Relaxed point defects in Zn3Mg2S4Te (P21)

Each is one defect in a periodic cell, named by the atoms that it adds and removes. Nearby atoms may have rearranged, and its site needn't be the most stable one. Unless it was free, the lattice is the bulk crystal's, which may come from another functional.

One interstitial S atom (Mg12S25Te6Zn18, charge -1, atomic moments summing to 0.6 μB), relaxed in r2SCAN:
61
Lattice="-6.9535 -6.4756 0.0064 -3.4706 6.4756 -9.9889 3.4829 -6.4756 -9.9953" pbc="T T T"
Te -5.979 -7.441 -18.023
Zn -1.463 0.012 -17.977
S -4.839 -4.019 -15.984
S -2.444 -0.809 -16
Mg -2.456 -3.307 -15.922
Zn -5.076 -6.338 -15.82
Zn 1.089 -3.2 -14.155
Zn -5.91 -3.145 -14.117
Mg -1.253 0.048 -14.055
S -1.073 -4.084 -14.037
S -8.108 -3.968 -14.025
S -5.686 -0.817 -13.97
S -5.977 -7.336 -13.937
S -2.006 -7.31 -12.119
Mg -4.404 -6.839 -12.119
Zn -2.085 3.354 -12.055
Te -4.547 -10.474 -11.976
Zn -2.019 -9.646 -11.997
Te -4.552 -4.038 -12.045
Zn -2.021 -3.255 -12.048
S -2.18 -0.89 -12.021
S -9.025 -0.794 -11.992
Te -4.56 2.457 -11.939
Mg -4.551 -0.332 -11.838
Zn -0.788 0.129 -10.489
Zn -1.082 -6.394 -10.192
S -8.009 -4.051 -10.189
S -5.677 -7.343 -10.076
S -1.088 -10.594 -10.045
S -1.164 -4.042 -10.018
Zn -8.039 -0.006 -10.032
S 1.049 -7.352 -9.912
Zn -5.86 -3.222 -9.891
Zn 1.006 -3.203 -9.891
S -5.865 -0.873 -9.824
Zn -5.877 3.235 -9.778
Mg -2.487 -10.024 -8.103
Te -2.371 -7.259 -8.066
Te -1.671 -0.579 -8.143
Zn -4.875 -6.467 -8.049
S -4.874 -4.177 -8.042
S 2.08 -4.111 -8.004
Mg -2.344 2.524 -8.043
Mg -2.542 -3.294 -7.932
S -4.822 2.249 -7.922
Zn -5.265 -0.055 -7.71
S -3.777 -1.419 -6.603
S -1.227 -4.079 -5.969
Mg 1.044 -3.165 -5.988
Mg -5.771 -2.987 -6.02
S -5.63 -7.209 -5.934
Zn -1.156 -6.427 -5.892
S -8.057 -4.028 -5.903
S -6.438 -0.585 -5.726
Zn -0.838 0.133 -5.724
Mg -4.421 -0.129 -4.325
Zn -2.327 -3.115 -4.137
Mg -4.455 -6.344 -3.995
S -4.544 -3.902 -4.013
S -2.03 -0.795 -3.938
Mg -0.991 -0.311 -1.825

One interstitial Te atom (Mg12S24Te7Zn18, charge -2), loosely relaxed in r2SCAN:
61
Lattice="-6.9535 -6.4756 0.0064 -3.4706 6.4756 -9.9889 3.4829 -6.4756 -9.9953" pbc="T T T"
Te -6.077 -7.426 -18.053
Zn -1.57 -0.024 -17.946
S -5.063 -3.9 -15.994
S -2.526 -0.922 -15.986
Zn -5.465 -6.202 -15.846
Mg -2.565 -3.531 -15.847
Te -3.088 -6.877 -15.61
Zn 1.048 -3.166 -14.159
Zn -6.019 -3.102 -14.06
S -8.206 -3.962 -13.999
Mg -1.436 0.044 -14.034
S -6.173 -7.319 -13.921
S -1.063 -4.087 -13.934
S -5.765 -0.794 -13.917
Mg -4.401 -6.853 -12.266
Te -4.588 -4.049 -12.069
Te -4.59 -10.453 -11.956
S -1.999 -7.346 -12.011
Zn -2.064 -3.222 -11.998
S -2.257 -0.871 -11.974
Zn -2.183 3.345 -12.016
Zn -2.046 -9.682 -11.914
S -9.009 -0.809 -11.921
Te -4.656 2.479 -11.933
Mg -4.61 -0.295 -11.785
Zn -0.792 0.152 -10.425
S -5.679 -7.339 -10.164
S -8.018 -3.994 -10.196
Zn -1.137 -6.345 -10.112
S -1.112 -10.6 -9.968
S -1.234 -4 -9.95
Zn -7.999 -0.002 -9.967
S 0.986 -7.342 -9.909
Zn -5.866 -3.211 -9.893
Zn 0.935 -3.177 -9.892
S -5.831 -0.871 -9.739
Zn -5.897 3.234 -9.734
Te -1.947 -0.473 -8.277
Mg -2.612 -9.977 -8.142
Zn -4.929 -6.468 -8.133
Mg -2.379 2.565 -8.059
Te -2.437 -7.238 -8.043
S -4.924 -4.192 -8.046
S 1.987 -4.136 -8.004
S -4.831 2.286 -7.887
Mg -2.623 -3.195 -7.805
Zn -4.859 -0.145 -7.676
S -3.849 -1.727 -6.168
S -5.743 -7.225 -6.027
Mg 0.987 -3.177 -5.983
Zn -1.207 -6.49 -5.861
S -1.242 -4.146 -5.944
S -8.128 -4.045 -5.9
Mg -5.807 -3.126 -5.909
Zn -0.987 0.082 -5.864
Zn -2.452 -3.096 -4.218
Mg -4.257 -0.164 -4.115
Mg -4.577 -6.446 -4.015
S -4.608 -4.044 -3.877
S -1.887 -0.807 -3.868
Mg -0.951 -0.275 -1.735

One interstitial Te atom (Mg12S24Te7Zn18, charge -1, atomic moments summing to 0.6 μB), loosely relaxed in r2SCAN:
61
Lattice="-6.9535 -6.4756 0.0064 -3.4706 6.4756 -9.9889 3.4829 -6.4756 -9.9953" pbc="T T T"
Te -6.098 -7.467 -18.057
Zn -1.572 -0.009 -17.954
S -4.997 -3.979 -15.982
S -2.523 -0.854 -15.971
Zn -5.504 -6.25 -15.86
Mg -2.553 -3.393 -15.853
Te -3.121 -7.027 -15.501
Zn 1.053 -3.162 -14.159
Zn -6.007 -3.124 -14.083
S -1.086 -4.059 -13.972
S -8.2 -3.959 -13.997
Mg -1.436 0.059 -13.997
S -6.167 -7.312 -13.898
S -5.742 -0.808 -13.933
Mg -4.404 -6.835 -12.223
Te -4.598 -4.036 -12.053
Te -4.575 -10.468 -11.987
S -2.003 -7.328 -12.015
Zn -2.072 -3.244 -12.004
S -9.04 -0.82 -11.956
Zn -2.14 3.331 -11.997
Zn -2.05 -9.66 -11.942
S -2.261 -0.895 -11.95
Te -4.609 2.439 -11.876
Mg -4.619 -0.342 -11.788
Zn -0.778 0.094 -10.444
S -8.019 -4.066 -10.156
S -5.659 -7.347 -10.125
Zn -1.123 -6.366 -10.12
S -1.137 -10.611 -9.995
S -1.186 -4.022 -9.985
Zn -8.078 -0.012 -9.999
S 0.994 -7.346 -9.915
Zn -5.881 -3.223 -9.878
Zn 0.992 -3.199 -9.894
S -5.91 -0.879 -9.778
Zn -5.944 3.25 -9.749
Te -1.833 -0.573 -8.18
Mg -2.582 -9.986 -8.119
Zn -4.893 -6.477 -8.096
Te -2.399 -7.247 -8.029
S -4.868 -4.178 -8.044
S 2.01 -4.13 -7.986
Mg -2.398 2.475 -8.033
Mg -2.559 -3.272 -7.916
S -4.879 2.305 -7.887
Zn -5.238 0.007 -7.735
S -3.956 -1.368 -6.407
S -5.683 -7.204 -5.982
Mg -5.767 -3.177 -5.963
Mg 0.988 -3.155 -5.978
Zn -1.207 -6.432 -5.855
S -8.121 -4.072 -5.894
S -1.277 -4.081 -5.943
Zn -0.919 0.079 -5.787
Zn -2.359 -3.166 -4.082
Mg -4.264 -0.079 -4.101
Mg -4.528 -6.399 -3.993
S -4.563 -3.968 -3.931
S -1.947 -0.858 -3.895
Mg -0.983 -0.293 -1.774

One interstitial Mg atom (Mg13S24Te6Zn18, charge +2), loosely relaxed in r2SCAN:
61
Lattice="-6.9535 -6.4756 0.0064 -3.4706 6.4756 -9.9889 3.4829 -6.4756 -9.9953" pbc="T T T"
Te -5.948 -7.365 -17.999
Zn -1.578 0.116 -17.973
S -4.719 -4.084 -15.961
S -2.391 -0.686 -15.956
Zn -4.68 -6.397 -15.854
Mg -2.462 -3.136 -15.877
Zn 1.108 -3.144 -14.171
Zn -5.866 -3.179 -14.144
S -5.764 -7.297 -14.025
Mg -1.076 -6.444 -14.045
S -1.068 -3.983 -14.044
S -8.064 -3.918 -13.952
S -5.701 -0.855 -13.993
Mg -1.086 0.101 -14.026
Te -4.447 -4.092 -12.11
Te -4.576 -10.447 -12.003
S -2.118 -7.323 -12.02
Zn -1.965 -3.154 -12.027
S -9.125 -0.832 -11.977
S -2.122 -0.818 -11.995
Zn -2.059 -9.656 -11.926
Mg -4.535 -6.912 -11.931
Mg -4.529 -0.355 -11.915
Te -4.524 2.44 -11.873
Zn -2.057 3.318 -11.949
Zn -1.09 -6.374 -10.155
S -1.092 -4.025 -10.055
Zn -5.68 -3.342 -10.085
Zn -8.127 0.082 -10.115
Zn -1.039 0.061 -10.145
S -1.127 -10.551 -9.996
S -7.954 -4.012 -9.985
S -5.859 -7.283 -9.883
S 1.052 -7.298 -9.919
S -5.936 -0.912 -9.856
Zn 1.066 -3.17 -9.837
Zn -5.946 3.309 -9.835
Mg -2.603 2.577 -8.074
Mg -2.442 -9.956 -8.017
Te -2.403 -7.159 -8
Zn -4.906 -6.376 -7.959
S 2.129 -4.054 -7.956
Mg -2.407 -3.552 -8.023
Te -2.386 -0.696 -7.999
Zn -4.885 0.082 -7.976
S -4.888 -3.969 -7.924
Mg -7.015 -2.253 -7.94
S -4.976 2.382 -7.919
S -5.834 -7.131 -5.951
S -8.088 -3.972 -6.045
S -5.937 -0.86 -6.042
S -1.214 -4.03 -5.936
Mg 1.073 -3.139 -5.927
Zn -1.123 -6.375 -5.828
Zn -1.073 0.096 -5.849
Mg -5.72 -3.364 -5.631
Zn -2.25 -3.141 -4.06
S -2.256 -0.794 -4.05
Mg -4.508 -6.481 -3.977
S -4.416 -4.028 -3.807
Mg -1.1 -0.297 -1.936

One interstitial Mg atom (Mg13S24Te6Zn18, charge +1, atomic moments summing to 0.4 μB), loosely relaxed in r2SCAN:
61
Lattice="-6.9535 -6.4756 0.0064 -3.4706 6.4756 -9.9889 3.4829 -6.4756 -9.9953" pbc="T T T"
Te -6.007 -7.221 -17.997
Zn -1.587 0.152 -17.963
S -4.701 -4.069 -15.964
S -2.406 -0.704 -15.952
Mg -2.419 -3.162 -15.911
Zn -4.673 -6.385 -15.814
Zn -5.868 -3.175 -14.157
Zn 1.096 -3.193 -14.07
S -5.764 -7.326 -14.009
Mg -1.065 -6.426 -14.024
S -1.103 -3.974 -14.001
S -8.056 -3.945 -14.004
S -5.736 -0.848 -14.002
Mg -1.087 0.071 -14.029
Te -4.48 -4.076 -12.094
S -2.139 -7.319 -12.02
Zn -2.002 -3.177 -11.995
S -9.12 -0.843 -11.992
S -2.131 -0.849 -12.007
Zn -2.051 3.287 -12.01
Te -4.558 -10.477 -11.916
Zn -2.055 -9.653 -11.945
Mg -4.544 -6.882 -11.929
Mg -4.522 -0.352 -11.945
Te -4.537 2.436 -11.909
Zn -1.048 0.05 -10.159
Zn -1.109 -6.425 -10.133
S -7.999 -4.073 -10.093
S -1.087 -4.073 -10.059
Zn -8.094 0.093 -10.147
S -1.087 -10.545 -10.021
Zn -5.76 -3.378 -10.031
S -5.86 -7.285 -9.893
S 1.046 -7.312 -9.907
S -5.872 -0.844 -9.883
Zn 1.045 -3.149 -9.836
Zn -5.886 3.295 -9.826
Mg -2.455 -10.026 -8.037
Te -2.402 -7.233 -7.987
Zn -4.89 -6.402 -7.962
S -4.806 -4.027 -7.966
Mg -2.384 -3.588 -8.03
Mg -6.944 -1.951 -7.983
Te -2.352 -0.772 -8.003
Zn -4.778 0.158 -7.966
Mg -2.371 2.827 -8.009
S 2.089 -4.012 -7.949
S -4.796 2.45 -7.934
S -5.861 -7.155 -5.96
S -5.893 -0.766 -6.008
S -1.222 -4.058 -5.924
Mg 1.046 -3.138 -5.926
Zn -1.133 -6.397 -5.831
S -8.189 -4.113 -5.845
Mg -5.848 -3.359 -5.781
Zn -1.127 0.036 -5.803
Zn -2.32 -3.192 -4.068
Mg -4.547 -6.452 -4.005
S -2.284 -0.865 -3.999
S -4.519 -3.999 -3.898
Mg -1.103 -0.318 -1.918

One interstitial Zn atom (Mg12S24Te6Zn19, charge +2), relaxed in r2SCAN:
61
Lattice="-6.9535 -6.4756 0.0064 -3.4706 6.4756 -9.9889 3.4829 -6.4756 -9.9953" pbc="T T T"
Mg -5.893 -3.683 -18.085
Te -5.861 -7.227 -18.032
Zn -1.403 0.07 -17.967
S -4.681 -4.066 -15.973
S -2.408 -0.711 -16.009
Zn -4.575 -6.429 -15.897
Mg -2.395 -3.164 -15.949
Zn -5.946 -3.146 -14.316
Zn 1.096 -3.177 -14.188
S -5.78 -7.319 -14.114
Mg -1.073 -6.416 -14.083
Mg -1.102 0.032 -14.065
S -8.035 -3.982 -13.953
S -1.096 -3.961 -14.019
S -5.706 -0.876 -14.029
Zn -2.034 -3.16 -12.053
Te -4.601 -10.431 -11.97
S -2.128 -7.328 -12.046
Mg -4.593 -7.147 -12.03
S -9.07 -0.817 -12.014
S -2.139 -0.849 -12.024
Zn -2.064 3.329 -11.987
Te -4.519 -4.184 -11.919
Mg -4.526 -0.302 -11.936
Te -4.55 2.477 -11.948
Zn -0.922 -6.496 -10.25
Zn -1.082 0.085 -10.181
S -1.071 -10.543 -10.09
S -8.029 -4.053 -10.065
Zn -8.002 0.057 -10.146
S -1.159 -4.096 -10.029
S -5.898 -7.331 -9.909
S 1.157 -7.314 -9.93
Zn -5.925 -3.136 -9.864
S -5.843 -0.829 -9.929
Zn -3.399 -5.274 -9.787
Zn 1.093 -3.205 -9.799
Zn -5.876 3.278 -9.827
Te -2.426 -7.232 -8.085
S -4.723 -4.101 -8.015
Te -2.371 -0.669 -8.013
Zn -4.903 0.095 -7.996
S -4.811 2.422 -7.956
Mg -2.407 2.92 -8.047
Zn -5.048 -6.502 -7.896
S 2.117 -4.063 -7.929
Mg -2.293 -3.358 -7.875
S -8.131 -4.054 -5.968
S -5.851 -0.717 -6.017
S -5.875 -7.206 -5.909
Zn -1.116 -6.398 -5.865
S -1.197 -4.077 -5.875
Mg -5.864 -3.163 -5.928
Mg 1.077 -3.195 -5.886
Zn -1.124 0.094 -5.827
Zn -2.369 -3.151 -4.066
Mg -4.512 -6.406 -4.016
S -4.564 -3.953 -4.017
S -2.271 -0.815 -4.026
Zn -5.525 -3.206 -2.019
Mg -1.038 -0.316 -1.973

One interstitial Zn atom (Mg12S24Te6Zn19, charge +1, atomic moments summing to 0.6 μB), relaxed in r2SCAN:
61
Lattice="-6.9535 -6.4756 0.0064 -3.4706 6.4756 -9.9889 3.4829 -6.4756 -9.9953" pbc="T T T"
Mg -5.879 -3.681 -18.066
Te -5.859 -7.239 -18.012
Zn -1.409 0.064 -17.971
S -4.678 -4.079 -15.965
S -2.376 -0.708 -15.982
Zn -4.573 -6.423 -15.872
Mg -2.399 -3.169 -15.942
Zn 1.113 -3.18 -14.155
Zn -5.895 -3.127 -14.239
S -5.753 -7.318 -14.07
Mg -1.061 -6.42 -14.065
S -8.047 -3.956 -13.981
S -1.086 -3.962 -14.015
S -5.73 -0.818 -14.024
Mg -1.075 0.058 -14.046
Te -4.598 -4.024 -12.06
Te -4.582 -10.471 -11.979
S -2.113 -7.333 -12.044
Mg -4.56 -6.955 -11.997
Zn -2.053 -3.173 -12.047
S -9.078 -0.821 -12.011
S -2.126 -0.843 -12.015
Te -4.556 2.468 -11.956
Zn -2.062 3.319 -11.996
Mg -4.53 -0.325 -11.935
Zn -1.011 -6.509 -10.154
Zn -1.066 0.06 -10.151
S -1.074 -10.553 -10.098
S -8.03 -4.068 -10.067
Zn -8.009 0.048 -10.137
S -1.139 -4.089 -10.043
S -5.874 -7.326 -9.903
S 1.122 -7.319 -9.921
Zn -3.479 -5.33 -9.916
Zn -5.911 -3.152 -9.882
S -5.849 -0.827 -9.916
Zn 1.073 -3.2 -9.835
Zn -5.882 3.279 -9.829
Mg -2.408 2.91 -8.053
Te -2.366 -7.316 -7.976
S -4.762 -4.085 -8.006
S 2.122 -4.071 -7.96
Te -2.374 -0.706 -8.003
Zn -4.894 0.08 -7.983
S -4.813 2.413 -7.956
Zn -4.925 -6.501 -7.907
Mg -2.335 -3.425 -7.934
S -8.147 -4.056 -5.966
S -5.849 -0.715 -6
S -5.878 -7.198 -5.94
S -1.197 -4.065 -5.911
Mg -5.875 -3.164 -5.945
Mg 1.081 -3.185 -5.925
Zn -1.094 -6.394 -5.842
Zn -1.123 0.089 -5.834
Zn -2.367 -3.165 -4.095
Mg -4.542 -6.405 -4.032
S -4.569 -3.953 -4.031
S -2.264 -0.826 -4.028
Zn -5.533 -3.201 -2.033
Mg -1.056 -0.333 -1.956

S in place of one Mg atom (Mg11S25Te6Zn18, charge +2), loosely relaxed in r2SCAN:
60
Lattice="-6.9535 -6.4756 0.0064 -3.4706 6.4756 -9.9889 3.4829 -6.4756 -9.9953" pbc="T T T"
Te -5.809 -7.271 -17.973
Zn -1.381 0.029 -18.001
S -2.339 -0.714 -15.982
S -4.677 -4.031 -15.943
Mg -2.384 -3.173 -15.901
Zn -4.541 -6.366 -15.838
Zn -5.811 -3.192 -14.101
Zn 1.113 -3.158 -14.129
Mg -0.987 0.069 -14.082
S -5.67 -7.294 -14.036
Mg -1.058 -6.428 -14.015
S -1.073 -3.964 -13.993
S -8.025 -3.935 -14.028
S -5.787 -0.757 -14.025
Te -4.583 -10.46 -11.971
Zn -2.114 -9.588 -12.008
S -2.141 -7.269 -11.974
Te -4.494 -3.931 -11.988
Zn -1.957 -3.123 -11.993
S -9.201 -0.948 -12.025
S -1.947 -0.798 -12.019
Te -4.621 2.204 -11.958
Zn -1.915 3.212 -12.008
Mg -4.541 -6.748 -11.933
S -4.809 -0.337 -11.859
Zn -8.261 0.1 -10.177
S -1.165 -10.537 -10.083
Zn -1.038 -6.436 -10.099
S -1.062 -4.091 -10.054
Zn -0.981 0.06 -10.126
S -8.004 -4.055 -10.038
S -5.977 -0.723 -10.041
S 1.099 -7.401 -9.926
S -5.801 -7.304 -9.895
Zn -5.839 -3.215 -9.895
Zn 1.077 -3.182 -9.833
Zn -5.993 3.228 -9.753
Mg -2.408 -3.584 -8.068
Mg -2.441 -10.047 -8.021
Zn -4.92 -6.348 -7.969
S 2.132 -4.108 -7.979
S -4.827 -4.008 -7.971
Te -2.371 -0.79 -8.045
S -4.81 2.422 -7.957
Mg -2.388 2.888 -8.019
Te -2.42 -7.239 -7.922
Zn -4.786 0.117 -7.908
S -5.893 -7.179 -6.006
S -1.199 -4.05 -5.965
Mg 1.088 -3.153 -5.987
S -5.829 -0.707 -6.007
Zn -1.018 -6.354 -5.883
S -8.187 -4.108 -5.927
Mg -5.927 -3.173 -5.943
Zn -1.162 0.026 -5.844
Zn -2.471 -3.242 -4.229
Mg -4.709 -6.405 -4.036
S -4.638 -3.965 -3.987
S -2.267 -0.938 -3.995
Mg -1.141 -0.258 -1.939

S in place of one Mg atom (Mg11S25Te6Zn18, charge +4), loosely relaxed in r2SCAN:
60
Lattice="-6.9535 -6.4756 0.0064 -3.4706 6.4756 -9.9889 3.4829 -6.4756 -9.9953" pbc="T T T"
Zn -1.479 0.093 -18.255
Mg -5.868 -3.725 -18.098
Te -5.997 -7.287 -17.961
S -3.154 -0.854 -16.76
Mg -2.535 -3.241 -16.107
Zn -4.656 -6.399 -15.963
S -4.79 -4.11 -15.938
Zn 1.093 -3.492 -14.166
Mg -1.131 -6.37 -14.084
S -1.159 -3.864 -14.15
Zn -5.707 -3.239 -14.052
S -5.826 -0.914 -13.937
S -0.907 0.067 -13.896
S -5.922 -7.115 -13.824
S -7.954 -4.264 -13.816
Zn -1.899 -3.216 -12.085
S -1.828 -0.682 -12.087
Te -4.552 -10.373 -12.002
Zn -2.017 -9.609 -12.028
S -2.144 -7.261 -12.038
S -9.08 -0.916 -11.998
Te -4.556 2.375 -12.032
Te -4.449 -3.827 -11.873
Mg -4.628 -0.385 -11.857
Zn -2.16 3.268 -11.757
Mg -4.444 -6.614 -11.725
Zn -0.895 -6.371 -10.33
S 1.174 -7.347 -10.181
S -1.085 -10.578 -10.123
S -1.018 -4.038 -10.116
Zn -8.076 0.027 -10.111
S -7.961 -4.058 -9.963
Zn -0.911 0.12 -9.997
Zn -5.881 3.25 -9.928
S -5.727 -7.28 -9.765
Zn 1.107 -3.161 -9.837
S -5.927 -0.83 -9.835
Zn -5.852 -3.133 -9.711
Mg -2.343 -3.605 -8.076
Te -2.434 -0.822 -8.105
Te -1.87 -7.345 -7.984
S 2.143 -4.081 -7.982
S -4.837 2.4 -8.028
Mg -2.444 2.875 -8.016
S -4.747 -4.081 -7.887
Zn -4.956 0.087 -7.949
Zn -5.237 -6.28 -7.781
S -8.129 -4.117 -5.991
Mg 1.089 -3.287 -5.96
S -5.964 -0.699 -5.961
S -5.849 -7.3 -5.867
S -1.228 -3.99 -5.916
Mg -5.872 -3.148 -5.896
Zn -1.138 -0.005 -5.935
Zn -1.283 -6.187 -5.506
Zn -2.403 -3.084 -4.097
S -2.324 -0.767 -4.11
Mg -4.591 -6.365 -3.966
S -4.561 -3.934 -3.997
Mg -1.01 -0.239 -2.127

S in place of one Mg atom (Mg11S25Te6Zn18, charge -2), loosely relaxed in r2SCAN:
60
Lattice="-6.9535 -6.4756 0.0064 -3.4706 6.4756 -9.9889 3.4829 -6.4756 -9.9953" pbc="T T T"
Mg -5.832 -3.963 -18.121
Te -5.922 -7.108 -18.046
Zn -1.429 0.058 -17.805
Zn -4.624 -6.499 -15.868
S -4.657 -4.144 -15.949
Mg -2.39 -3.226 -15.863
S -2.448 -0.774 -15.882
S -6.006 -1.112 -14.418
Zn -5.851 -3.411 -14.099
Zn 1.152 -3.214 -14.062
S -5.735 -7.347 -13.982
Mg -1.048 -6.405 -13.964
S -8.077 -4.081 -13.967
S -1.072 -3.951 -13.921
Mg -1.118 -0.064 -13.929
S -5.543 0.388 -12.854
S -8.966 -0.823 -12.054
Zn -2.057 -9.633 -11.99
S -2.154 -7.296 -11.982
Zn -1.903 3.316 -11.967
Te -4.529 -10.578 -11.919
Mg -4.561 -6.797 -11.902
Te -4.548 -4.004 -11.932
Zn -2.048 -3.073 -11.934
S -2.18 -0.817 -11.947
Te -4.483 2.838 -11.811
Zn -7.08 0.229 -11.059
Zn -1.083 0.008 -10.159
Zn -1.112 -6.406 -10.097
S -7.99 -4.112 -10.011
S -1.099 -4.066 -10.01
S -5.861 -7.351 -9.884
S 1.051 -7.185 -9.807
Zn -5.822 -3.196 -9.781
Zn 1.082 -3.228 -9.812
Zn -5.91 3.446 -9.705
S -6.138 -0.992 -9.415
Te -2.395 -7.458 -8.091
Mg -2.395 3.072 -8.072
Mg -2.385 -3.54 -7.978
Te -2.399 -0.771 -7.978
Zn -4.848 -6.507 -7.949
S -4.749 -4.161 -7.917
S 2.115 -4.054 -7.891
Zn -4.888 0.105 -7.908
S -4.786 2.455 -7.903
S -5.911 -7.18 -5.969
Zn -1.17 -6.494 -5.982
S -8.171 -4.006 -5.971
Mg -5.885 -3.102 -6.011
S -1.227 -4.129 -5.897
Mg 1.06 -3.173 -5.871
S -5.848 -0.665 -5.868
Zn -1.145 0.118 -5.883
Mg -4.562 -6.291 -4.081
S -4.624 -3.831 -4.055
Zn -2.366 -3.159 -4.055
S -2.243 -0.767 -4.023
Mg -1 -0.539 -1.863
S -4.429 -4.127 -0.188

S in place of one Mg atom (Mg11S25Te6Zn18, charge -4), loosely relaxed in r2SCAN:
60
Lattice="-6.9535 -6.4756 0.0064 -3.4706 6.4756 -9.9889 3.4829 -6.4756 -9.9953" pbc="T T T"
Te -5.831 -7.322 -17.999
Mg -5.882 -3.582 -18.005
Zn -1.38 0.026 -17.948
S -2.4 -0.687 -16.085
S -4.616 -4.113 -15.989
Mg -2.39 -3.069 -15.956
Zn -4.606 -6.503 -15.818
S -7.976 -2.981 -14.205
Zn -5.686 -3.045 -14.205
S -5.747 -7.319 -14.052
Zn 1.124 -3.081 -14.11
Mg -1.072 -6.414 -14.048
S -1.104 -3.953 -14.006
S -5.439 -0.693 -13.984
S -1.768 0.378 -12.899
Zn -1.902 2.572 -12.285
Te -4.717 -4.225 -12.072
Te -4.527 -10.569 -12.026
S -2.12 -7.407 -12.043
Mg -4.569 -7.002 -12.023
Zn -2.167 -3.479 -11.979
Mg -4.003 -0.203 -12.015
Te -4.593 2.603 -11.999
S -9.087 -0.699 -11.939
Zn -1.019 -0.041 -10.791
S -2.665 -1.725 -10.642
Zn -1.077 -6.637 -10.083
S -0.969 -4.349 -10.08
S -7.981 -4.09 -10.067
Zn -8.01 0.071 -10.118
S -1.099 -10.504 -10.044
S -5.91 -7.393 -9.985
Zn -5.895 -3.068 -9.96
S -5.838 -0.721 -9.982
S 1.11 -7.347 -9.89
Zn 1.095 -3.275 -9.933
Zn -5.885 3.282 -9.833
Mg -2.432 -3.134 -8.458
Zn -4.964 -6.295 -8.124
S -4.763 -3.96 -8.082
Mg -2.362 2.701 -8.067
Te -2.493 -7.27 -7.974
S 2.151 -4.081 -8.02
Zn -4.922 0.054 -7.984
S -4.831 2.43 -7.956
Te -2.384 -0.448 -7.712
S -1.279 -3.934 -6.179
S -5.915 -7.004 -6.109
Mg 1.001 -3.022 -6.118
Mg -5.776 -3.212 -5.967
S -5.849 -0.745 -5.969
Zn -1.024 -6.289 -5.941
S -8.104 -3.941 -5.9
Zn -1.121 0.224 -5.643
Zn -2.366 -3.194 -4.23
S -4.515 -4.112 -4.067
Mg -4.456 -6.862 -4.046
S -2.284 -0.825 -3.926
Zn -5.486 -3.298 -2.101
Mg -1.012 -0.48 -1.88

S in place of one Mg atom (Mg11S25Te6Zn18, charge +1, atomic moments summing to 0.7 μB), loosely relaxed in r2SCAN:
60
Lattice="-6.9535 -6.4756 0.0064 -3.4706 6.4756 -9.9889 3.4829 -6.4756 -9.9953" pbc="T T T"
Te -5.845 -7.276 -17.983
Zn -1.406 0.051 -17.998
S -4.68 -4.064 -15.959
S -2.349 -0.715 -16.006
Zn -4.537 -6.39 -15.864
Mg -2.403 -3.165 -15.891
S -5.819 -0.818 -14.203
S -5.665 -7.3 -14.057
Zn 1.112 -3.159 -14.134
Zn -5.84 -3.131 -14.149
Mg -0.99 0.063 -14.111
Mg -1.038 -6.436 -14.019
S -8.046 -3.952 -14.016
S -1.07 -3.977 -14.001
S -1.921 -0.803 -12.081
Te -4.58 -10.468 -11.974
Zn -2.098 -9.602 -12.015
S -2.143 -7.279 -12.009
Te -4.522 -3.908 -12.004
Zn -1.979 -3.096 -12.012
S -9.171 -0.939 -12.034
Zn -1.968 3.198 -11.993
Mg -4.546 -6.725 -11.948
Te -4.626 2.267 -11.885
S -4.752 -0.209 -11.431
Zn -0.998 0.044 -10.188
Zn -8.264 0.105 -10.177
S -1.148 -10.526 -10.079
Zn -1.05 -6.418 -10.144
S -1.067 -4.071 -10.074
S -8.006 -4.062 -10.031
S 1.099 -7.358 -9.942
S -5.808 -7.296 -9.909
Zn -5.836 -3.252 -9.884
Zn 1.074 -3.167 -9.839
S -6.015 -0.674 -9.826
Zn -5.965 3.272 -9.749
Mg -2.394 -3.576 -8.066
Te -2.391 -0.776 -8.071
Mg -2.435 -10.023 -8.027
Te -2.386 -7.231 -8.016
Zn -4.886 -6.385 -7.98
S 2.134 -4.088 -7.979
S -4.812 -4.03 -7.963
Mg -2.39 2.88 -8.017
Zn -4.829 0.124 -7.859
S -4.812 2.439 -7.931
S -5.892 -7.193 -6.025
S -1.204 -4.067 -5.965
Mg 1.079 -3.17 -5.971
S -5.828 -0.736 -5.964
Zn -1.065 -6.401 -5.892
S -8.18 -4.118 -5.929
Mg -5.911 -3.2 -5.934
Zn -1.152 0.007 -5.878
Zn -2.451 -3.278 -4.2
Mg -4.624 -6.46 -4.071
S -4.627 -3.997 -3.986
S -2.25 -0.949 -4.01
Mg -1.111 -0.268 -1.957
